Relaxed structures: Pm-3m Ni3Si(110) on Fm-3m Al(110)

2 cells of Ni3Si(110) on 3 of Al(110), with [1-10] along [1-1-2]; the film is strained by −0.4% and −0.4% in the plane and +0.4% along its normal. The learned potential PET-MAD placed the film on the substrate, for up to three pairs of terminations. DFT then relaxed up to 6 Å on each side of the interface, with the rest of the substrate held and the rest of the film rigid, and the same atoms of each slab alone.

The interface (27 Al, 30 Ni and 10 Si atoms), relaxed in r2SCAN+rVV10:
67
Lattice="2.8127 3.9777 0 -5.6254 3.9777 0 0 0 38.4" pbc="T T F"
Al 0 0.001 7.313
Al -2.813 3.978 7.313
Al 0 3.978 7.313
Al -1.407 1.988 8.632
Al 1.405 1.988 8.632
Al -1.407 5.965 8.632
Al -5.624 3.976 10.105
Al -2.812 3.976 10.105
Al 0.001 3.976 10.105
Al -1.405 1.987 11.474
Al -4.218 5.965 11.474
Al -1.405 5.965 11.474
Al 0 0 12.915
Al -2.813 3.978 12.915
Al 0 3.978 12.915
Al 1.409 2.016 14.218
Al -1.363 1.993 14.377
Al -1.395 5.955 14.354
Al -2.785 3.909 15.611
Al 0.005 0.015 15.718
Al -0.039 4.248 16.075
Al -4.089 5.991 16.802
Al -0.969 1.979 17.62
Al -2.754 4.081 18.208
Al -0.518 5.514 18.713
Al -2.999 7.364 18.798
Ni 1.027 1.497 19.024
Ni -1.205 1.417 20.053
Al 0.223 3.408 20.116
Ni -3.898 3.345 20.195
Ni -2.446 5.299 20.174
Ni -3.311 7.247 21.342
Si -4.683 5.218 21.431
Ni -0.446 5.295 21.401
Si -1.944 3.292 21.503
Ni -1.156 1.28 22.602
Ni 0.22 3.275 22.604
Ni -2.58 5.288 22.624
Ni -4.021 3.298 22.653
Ni -1.881 3.283 23.86
Si 2.327 3.296 23.86
Ni -4.686 5.297 23.86
Si -0.468 5.272 23.856
Ni -1.176 1.3 25.071
Ni -3.989 3.297 25.086
Ni 0.225 3.297 25.085
Ni -2.575 5.284 25.078
Si -1.878 3.294 26.308
Si -4.691 5.283 26.308
Ni -0.472 5.283 26.308
Ni -3.284 7.272 26.308
Ni -1.177 1.303 27.529
Ni -3.99 3.291 27.529
Ni 0.234 3.299 27.53
Ni -2.578 5.288 27.53
Ni -1.878 3.296 28.71
Ni -4.691 5.285 28.71
Si -0.469 5.286 28.759
Si -3.282 7.274 28.759
Ni -1.172 1.312 30.014
Ni -3.985 3.3 30.014
Ni 0.227 3.289 30.016
Ni -2.586 5.278 30.016
Si -1.879 3.295 31.035
Si -4.691 5.284 31.035
Ni -0.472 5.285 31.136
Ni -3.284 7.274 31.136

The strained slab of Pm-3m Ni3Si(110) alone (30 Ni and 10 Si atoms), relaxed in r2SCAN+rVV10:
40
Lattice="2.8127 3.9777 0 -5.6254 3.9777 0 0 0 24" pbc="T T F"
Ni -1.173 1.324 6.558
Ni -3.986 3.313 6.558
Ni 0.208 3.277 6.557
Ni -2.605 5.266 6.557
Si 0.923 1.306 7.637
Si -1.889 3.295 7.637
Ni 2.329 3.294 7.698
Ni -0.483 5.283 7.698
Ni -1.189 1.302 8.932
Ni -4.002 3.291 8.932
Ni 0.222 3.297 8.933
Ni -2.591 5.286 8.933
Ni 0.923 1.305 10.129
Ni -1.89 3.294 10.129
Si 2.329 3.294 10.143
Si -0.484 5.283 10.143
Ni -1.188 1.303 11.367
Ni -4.001 3.292 11.367
Ni 0.22 3.294 11.368
Ni -2.593 5.283 11.368
Si 0.922 1.304 12.589
Si -1.89 3.293 12.589
Ni 2.329 3.293 12.589
Ni -0.484 5.282 12.589
Ni -1.19 1.301 13.809
Ni -4.002 3.29 13.809
Ni 0.222 3.297 13.811
Ni -2.591 5.286 13.811
Ni 0.922 1.305 14.991
Ni -1.891 3.294 14.991
Si 2.331 3.295 15.04
Si -0.482 5.284 15.04
Ni -1.185 1.31 16.295
Ni -3.997 3.299 16.295
Ni 0.214 3.288 16.296
Ni -2.598 5.277 16.296
Si 0.922 1.305 17.315
Si -1.891 3.294 17.315
Ni 2.329 3.295 17.417
Ni -0.484 5.284 17.417

The interface (27 Al, 30 Ni and 10 Si atoms), relaxed in r2SCAN+rVV10:
67
Lattice="2.8127 3.9777 0 -5.6254 3.9777 0 0 0 38.4" pbc="T T F"
Al 0 0.001 7.131
Al -2.813 3.978 7.131
Al 0 3.978 7.131
Al -1.407 1.988 8.45
Al 1.405 1.988 8.45
Al -1.407 5.965 8.45
Al -5.624 3.976 9.923
Al -2.812 3.976 9.923
Al 0.001 3.976 9.923
Al -1.405 1.987 11.292
Al -4.218 5.965 11.292
Al -1.405 5.965 11.292
Al 0 0 12.733
Al -2.813 3.978 12.733
Al 0 3.978 12.733
Al -4.208 5.969 14.117
Al -1.406 5.952 14.071
Al -1.385 1.992 14.182
Al -2.826 3.921 15.493
Al -0.003 0.02 15.559
Al 0.031 4.024 15.588
Al 1.42 2.086 16.839
Al -1.476 5.89 16.759
Al -1.25 2.002 17.232
Al -3.207 3.966 18.144
Ni 0.751 1.444 19.034
Al -0.32 5.097 19.102
Al -3.09 7.161 19.058
Ni -1.538 3.025 19.401
Ni -3.911 3.035 20.352
Ni -1.145 0.928 20.504
Si -2.544 4.915 20.623
Si 0.334 2.987 20.697
Ni -4.621 4.975 21.715
Ni -0.462 4.984 21.681
Ni -3.152 6.928 21.702
Ni -1.835 2.939 21.812
Si -1.095 0.981 22.982
Si -3.916 2.993 22.993
Ni 0.326 3.01 22.985
Ni -2.506 4.976 22.998
Ni -1.782 2.998 24.218
Ni -4.621 4.98 24.186
Ni -0.381 4.995 24.19
Ni -3.204 6.965 24.21
Ni -1.092 1.005 25.435
Ni -3.905 2.994 25.435
Si 0.315 2.994 25.435
Si -2.498 4.983 25.435
Ni -1.787 3.006 26.632
Ni -4.599 4.995 26.632
Ni -0.378 4.999 26.676
Ni -3.19 6.987 26.676
Si -1.095 0.999 27.884
Si -3.908 2.988 27.884
Ni 0.321 3.005 27.863
Ni -2.492 4.993 27.863
Ni -1.832 2.942 29.033
Ni -4.645 4.931 29.033
Ni -0.413 4.949 29.192
Ni -3.226 6.938 29.192
Si 0.348 3.042 30.228
Si -2.465 5.031 30.228
Ni -1.074 1.03 30.338
Ni -3.887 3.019 30.338
Ni -1.559 3.33 31.316
Ni -4.372 5.319 31.316

The strained slab of Pm-3m Ni3Si(110) alone (30 Ni and 10 Si atoms), relaxed in r2SCAN+rVV10:
40
Lattice="2.8127 3.9777 0 -5.6254 3.9777 0 0 0 25.6" pbc="T T F"
Ni -1.596 3.297 6.905
Ni -4.413 5.282 6.903
Ni -1.105 1.01 7.876
Ni -3.916 2.998 7.877
Si 0.322 3.025 7.996
Si -2.493 5.014 7.996
Ni -0.437 4.936 9.023
Ni -3.248 6.926 9.025
Ni -1.858 2.925 9.18
Ni -4.671 4.916 9.179
Si -1.123 0.984 10.351
Si -3.935 2.973 10.35
Ni 0.296 2.989 10.357
Ni -2.518 4.977 10.356
Ni -1.815 2.987 11.588
Ni -4.628 4.976 11.587
Ni -0.405 4.982 11.557
Ni -3.217 6.97 11.558
Ni -1.119 0.988 12.803
Ni -3.931 2.977 12.803
Si 0.288 2.977 12.803
Si -2.525 4.966 12.803
Ni -1.813 2.99 13.999
Ni -4.626 4.978 13.999
Ni -0.404 4.982 14.044
Ni -3.217 6.971 14.044
Ni 0.294 2.988 15.231
Ni -2.519 4.976 15.231
Si -1.122 0.982 15.252
Si -3.934 2.971 15.252
Ni -1.859 2.925 16.401
Ni -4.672 4.914 16.401
Ni -0.44 4.932 16.559
Ni -3.253 6.921 16.559
Si 0.321 3.025 17.596
Si -2.492 5.014 17.596
Ni -1.101 1.013 17.705
Ni -3.914 3.002 17.705
Ni -1.586 3.313 18.683
Ni -4.398 5.302 18.683
